Relaxed structures: Im-3m V(100) on I4/mmm Sr4P2O(001)

5 cells of V(100) on 2 of Sr4P2O(001), with [012] along [1-10]; the film is strained by +1.8% and +1.8% in the plane and −1.8% along its normal. The learned potential PET-MAD placed the film on the substrate, for up to three pairs of terminations. DFT then relaxed up to 6 Å on each side of the interface, with the rest of the substrate held and the rest of the film rigid, and the same atoms of each slab alone.

The interface (O6P12Sr24V40), relaxed in r2SCAN+rVV10:
82
Lattice="4.796 4.796 0 -4.796 4.796 0 0 0 48" pbc="T T F"
Sr 0.003 0.01 7.299
Sr 0.003 4.806 7.299
P 2.391 2.393 7.865
P 2.391 7.189 7.865
O -0.001 4.795 9.892
O 4.795 4.795 9.892
Sr -0.003 2.398 10.012
Sr -2.399 4.796 10.008
Sr 2.397 4.796 10.008
Sr -0.003 7.194 10.012
P -2.398 2.398 12.219
P 2.398 2.398 12.219
Sr 0 0 12.855
Sr 0 4.796 12.855
Sr -2.398 2.398 15.247
Sr 2.398 2.398 15.247
P 0 0 15.883
P 0 4.796 15.883
O -2.398 2.398 18.038
Sr 0 2.398 18.038
O 2.398 2.398 18.038
Sr -2.398 4.796 18.038
Sr 2.398 4.796 18.038
Sr 0 7.194 18.038
P 0 0 20.193
P 0 4.796 20.193
Sr -2.398 2.398 20.829
Sr 2.398 2.398 20.829
Sr 0 0 23.221
Sr 0 4.796 23.221
P -2.398 2.398 23.857
P 2.398 2.398 23.857
Sr 0.172 2.397 25.931
O -4.793 4.797 25.898
O 0.001 4.795 25.902
Sr -0.167 7.195 25.924
Sr -2.397 4.648 26.038
Sr 2.401 4.946 26.038
P -2.384 7.206 28.049
Sr -0.001 4.794 28.634
P 2.394 7.184 28.641
Sr -4.791 4.792 28.653
V -2.397 7.19 30.556
V -2.855 4.139 30.737
V 2.867 5.446 30.738
V -0.569 2.875 30.759
V 0.582 6.707 30.759
V 0.524 1.353 32.013
V 1.367 4.285 32.018
V -1.358 5.303 32.02
V -0.517 8.239 32.003
V -2.393 2.396 32.29
V -0.397 3.387 33.549
V -3.38 4.396 33.539
V 3.387 5.197 33.539
V 0.405 6.206 33.55
V -2.394 7.195 33.499
V 0.488 1.458 34.991
V 1.459 4.31 34.996
V -1.454 5.29 34.997
V -0.484 8.139 34.991
V -2.396 2.403 35.058
V 2.398 2.403 36.429
V -0.48 3.362 36.429
V -3.357 4.321 36.429
V 3.357 5.28 36.429
V 0.48 6.239 36.429
V 0.479 1.442 37.929
V -2.398 2.401 37.929
V 1.438 4.319 37.929
V -1.439 5.278 37.929
V -0.48 8.156 37.929
V 2.398 2.397 39.407
V -0.48 3.357 39.407
V -3.358 4.316 39.407
V 3.357 5.275 39.407
V 0.479 6.234 39.407
V 0.479 1.433 40.698
V 1.438 4.311 40.698
V -1.439 5.27 40.698
V 2.397 7.188 40.698
V -0.48 8.147 40.698

The strained slab of Im-3m V(100) alone (V40), relaxed in r2SCAN+rVV10:
40
Lattice="4.796 4.796 0 -4.796 4.796 0 0 0 23.04" pbc="T T F"
V -0.481 3.346 6.597
V -3.358 4.304 6.597
V 3.356 5.264 6.597
V 0.479 6.223 6.597
V -2.399 7.183 6.597
V 0.479 1.431 7.841
V 1.439 4.309 7.841
V -1.439 5.268 7.841
V 2.398 7.186 7.841
V -0.48 8.145 7.841
V -0.479 3.354 9.319
V -3.356 4.313 9.319
V 3.358 5.272 9.319
V 0.48 6.231 9.319
V -2.397 7.19 9.318
V 0.483 1.442 10.811
V -2.395 2.401 10.812
V 1.442 4.319 10.811
V -1.436 5.278 10.811
V -0.476 8.156 10.811
V 2.403 2.406 12.225
V -0.474 3.365 12.225
V -3.352 4.324 12.225
V 3.362 5.283 12.225
V 0.485 6.242 12.225
V 0.484 1.444 13.725
V -2.393 2.404 13.725
V 1.444 4.322 13.725
V -1.434 5.281 13.725
V -0.475 8.159 13.725
V -0.475 3.36 15.203
V -3.352 4.319 15.203
V 3.362 5.278 15.203
V 0.484 6.237 15.203
V -2.393 7.196 15.203
V 0.484 1.436 16.494
V -2.393 2.395 16.494
V 1.444 4.313 16.494
V -1.434 5.273 16.494
V -0.475 8.15 16.494
